Relaxed structures: R-3m Sb2Te3(0001) on P-4m2 Si3Ge(112) [diamond structure (110)]

8 cells of Sb2Te3(0001) on 3 of Si3Ge(112), with [10-10] along [11-1]; the film is strained by +4.5% and −4.2% in the plane and −0.1% along its normal. The learned potential PET-MAD placed the film on the substrate, for up to three pairs of terminations. DFT then relaxed up to 6 Å on each side of the interface, with the rest of the substrate held and the rest of the film rigid, and the same atoms of each slab alone.

The strained slab of R-3m Sb2Te3(0001) alone (48 Sb and 72 Te atoms), relaxed in r2SCAN+rVV10:
120
Lattice="0 7.7543 0 -16.4109 0 0 0 0 43.2" pbc="T T F"
Te -12.956 2.346 7.588
Te -8.853 2.346 7.582
Te -4.752 2.346 7.585
Te -0.648 2.346 7.586
Te -15.008 6.223 7.588
Te -10.904 6.223 7.585
Te -6.802 6.224 7.586
Te -2.7 6.222 7.585
Sb -15.006 1.002 9.271
Sb -10.901 1.001 9.27
Sb -6.801 1.003 9.27
Sb -2.697 1.002 9.27
Sb -12.953 4.879 9.272
Sb -8.85 4.878 9.269
Sb -4.75 4.878 9.27
Sb -0.646 4.879 9.271
Te -15.01 3.488 11.244
Te -10.905 3.487 11.242
Te -6.804 3.488 11.244
Te -2.702 3.488 11.243
Te -12.957 7.366 11.242
Te -8.855 7.364 11.243
Te -4.754 7.365 11.241
Te -0.65 7.366 11.243
Sb -12.96 2.063 13.204
Sb -8.857 2.063 13.204
Sb -4.754 2.063 13.204
Sb -0.652 2.063 13.204
Sb -15.011 5.94 13.204
Sb -10.908 5.94 13.204
Sb -6.806 5.94 13.204
Sb -2.703 5.94 13.204
Te -15.011 0.743 14.897
Te -10.908 0.743 14.897
Te -6.805 0.743 14.897
Te -2.702 0.743 14.897
Te -12.959 4.62 14.897
Te -8.857 4.62 14.897
Te -4.754 4.62 14.897
Te -0.651 4.62 14.897
Te -15.012 3.507 17.94
Te -10.909 3.507 17.94
Te -6.807 3.507 17.94
Te -2.704 3.507 17.94
Te -12.961 7.384 17.94
Te -8.858 7.384 17.94
Te -4.755 7.384 17.94
Te -0.653 7.384 17.94
Sb -12.96 2.181 19.633
Sb -8.857 2.181 19.633
Sb -4.755 2.181 19.633
Sb -0.652 2.181 19.633
Sb -15.011 6.058 19.633
Sb -10.909 6.058 19.633
Sb -6.806 6.058 19.633
Sb -2.703 6.058 19.633
Te -15.012 0.834 21.602
Te -10.909 0.834 21.602
Te -6.807 0.834 21.602
Te -2.704 0.834 21.602
Te -12.961 4.711 21.602
Te -8.858 4.711 21.602
Te -4.755 4.711 21.602
Te -0.653 4.711 21.602
Sb -15.011 3.356 23.574
Sb -10.908 3.356 23.574
Sb -6.806 3.356 23.574
Sb -2.703 3.356 23.574
Sb -12.96 7.233 23.574
Sb -8.857 7.233 23.574
Sb -4.754 7.233 23.574
Sb -0.652 7.233 23.574
Te -12.959 2.035 25.268
Te -8.857 2.035 25.268
Te -4.754 2.035 25.268
Te -0.651 2.035 25.268
Te -15.011 5.913 25.268
Te -10.908 5.913 25.268
Te -6.805 5.913 25.268
Te -2.702 5.913 25.268
Te -15.012 0.922 28.311
Te -10.909 0.922 28.311
Te -6.807 0.922 28.311
Te -2.704 0.922 28.311
Te -12.961 4.799 28.311
Te -8.858 4.799 28.311
Te -4.755 4.799 28.311
Te -0.653 4.799 28.311
Sb -15.011 3.473 30.004
Sb -10.909 3.473 30.004
Sb -6.806 3.473 30.004
Sb -2.703 3.473 30.004
Sb -12.96 7.351 30.004
Sb -8.857 7.351 30.004
Sb -4.755 7.351 30.004
Sb -0.652 7.351 30.004
Te -12.961 2.058 31.966
Te -8.858 2.058 31.966
Te -4.756 2.058 31.966
Te -0.653 2.058 31.966
Te -15.012 5.936 31.966
Te -10.91 5.936 31.966
Te -6.807 5.936 31.966
Te -2.704 5.936 31.966
Sb -15.01 0.66 33.936
Sb -10.908 0.66 33.936
Sb -6.805 0.66 33.936
Sb -2.702 0.66 33.936
Sb -12.959 4.537 33.936
Sb -8.856 4.537 33.936
Sb -4.754 4.537 33.936
Sb -0.651 4.537 33.936
Te -15.01 3.193 35.618
Te -10.908 3.193 35.618
Te -6.805 3.193 35.618
Te -2.702 3.193 35.618
Te -12.959 7.07 35.618
Te -8.856 7.07 35.618
Te -4.754 7.07 35.618
Te -0.651 7.07 35.618
